Relaxed structures from a DFT study of the aqueous oxidation of the Ge-Si bond of Ge(OSiH3)(SiH3)2-SiH3 (a cluster model of SiGe under its native oxide) by HO2⁻; 3 further explicit waters, multistep oxidation

They can include metastable forms and fragments. Learned potentials proposed many of the starting structures.

The reactants' complex (1 Ge, 19 H, 6 O and 4 Si atoms, charge -1, singlet), relaxed in B3LYP-D4 in a continuum of water:
30
pbc="F F F"
Si -0.175 1.033 2.28
O 0.408 0.311 0.918
Ge 1.455 0.953 -0.477
Si 3.693 0.857 0.386
Si 1.045 -0.549 -2.304
Si 0.697 3.19 -0.937
O -1.826 -2.179 0.238
O -0.381 -2.277 0.445
O -2.834 -2.468 2.633
O -2.183 -3.227 -2.134
O -2.659 0.271 -0.327
H -1.102 0.085 2.94
H 0.934 1.369 3.209
H -0.893 2.288 1.938
H 4.648 1.306 -0.659
H 3.809 1.741 1.574
H 4.011 -0.539 0.781
H 1.644 -1.88 -2.045
H 1.689 0.05 -3.503
H -0.412 -0.681 -2.545
H 0.961 4.079 0.222
H -0.759 3.179 -1.229
H 1.439 3.689 -2.122
H -0.118 -1.347 0.639
H -2.442 -2.352 1.706
H -2.566 -1.67 3.112
H -2.041 -2.817 -1.22
H -1.859 -2.557 -2.754
H -2.281 -0.637 -0.116
H -1.902 0.782 -0.647

The products' complex (1 Ge, 19 H, 6 O and 4 Si atoms, charge -1, singlet), relaxed in B3LYP-D4 in a continuum of water:
30
pbc="F F F"
Si 1.588 -2.835 0.571
O 0.56 -1.798 -0.189
Ge 0.783 -0.262 -1.185
Si -1.039 -0.333 -2.75
Si 3.085 -0.126 -1.867
Si -2.956 2.154 -0.03
O -1.868 1.301 0.795
O 0.575 1.075 0.009
O -0.9 1.741 3.259
O 1.721 0.836 2.461
O -1.987 -1.355 1.095
H 2.857 -2.959 -0.194
H 0.933 -4.162 0.667
H 1.909 -2.35 1.939
H -0.843 -1.511 -3.633
H -2.322 -0.458 -2.02
H -1.031 0.907 -3.563
H 3.267 1.138 -2.622
H 3.944 -0.123 -0.657
H 3.426 -1.282 -2.731
H -4.213 1.387 -0.297
H -3.376 3.402 0.682
H -2.446 2.59 -1.368
H -0.4 1.191 0.293
H -1.315 1.613 2.362
H 0.022 1.441 3.123
H 1.365 0.872 1.535
H 1.804 -0.109 2.658
H -1.991 -0.363 0.987
H -1.149 -1.622 0.671

An intermediate (1 Ge, 19 H, 6 O and 4 Si atoms, charge -1, singlet), relaxed in B3LYP-D4 in a continuum of water:
30
pbc="F F F"
Si 0.284 -2.128 -2.141
O 0.148 -0.897 -1.073
Ge -0.136 1.003 -1.447
Si -1.416 0.893 -3.529
Si 2.051 1.506 -2.411
Si -0.861 1.548 1.239
O -1.326 1.415 2.937
O -0.238 1.837 3.806
O 1.209 -0.474 3.74
O -1.983 -1.335 3.243
O 0.223 -1.838 1.511
H -0.959 -2.297 -2.944
H 1.408 -1.917 -3.094
H 0.531 -3.386 -1.388
H -1.607 2.298 -4.004
H -2.786 0.33 -3.336
H -0.826 0.145 -4.68
H 2.467 0.75 -3.63
H 2.114 2.953 -2.782
H 3.141 1.289 -1.411
H -0.862 3.004 0.98
H 0.477 0.936 1.327
H -2.057 0.792 0.805
H 0.323 1.012 3.844
H 0.935 -0.942 2.916
H 2.149 -0.276 3.615
H -1.286 -1.634 2.623
H -1.84 -0.366 3.276
H 0.205 -1.465 0.591
H 0.518 -2.756 1.414

An intermediate (1 Ge, 19 H, 6 O and 4 Si atoms, charge -1, singlet), relaxed in B3LYP-D4 in a continuum of water:
30
pbc="F F F"
Si 3.914 -1.545 0.134
O 2.841 -0.396 -0.259
Ge 0.854 -0.273 0.032
Si 0.434 -1.934 -1.634
Si 0.901 -0.844 2.359
Si 0.935 2.021 -0.64
O -1.311 0.007 0.247
O -1.932 -1.15 0.868
O -2.579 0.574 -2.021
O -2.339 1.992 1.687
O -3.765 2.735 -0.636
H 5.043 -0.993 0.939
H 3.291 -2.636 0.943
H 4.513 -2.188 -1.073
H 1.364 -3.083 -1.467
H 0.668 -1.355 -2.985
H -0.959 -2.459 -1.597
H 2.255 -0.555 2.909
H 0.623 -2.284 2.601
H -0.088 -0.04 3.122
H 1.75 2.795 0.335
H 1.597 2.119 -1.969
H -0.401 2.662 -0.738
H -2.067 -1.758 0.119
H -3.187 -0.153 -2.217
H -2.109 0.303 -1.179
H -1.894 1.25 1.185
H -1.623 2.598 1.925
H -3.304 2.578 0.218
H -3.427 2.01 -1.207
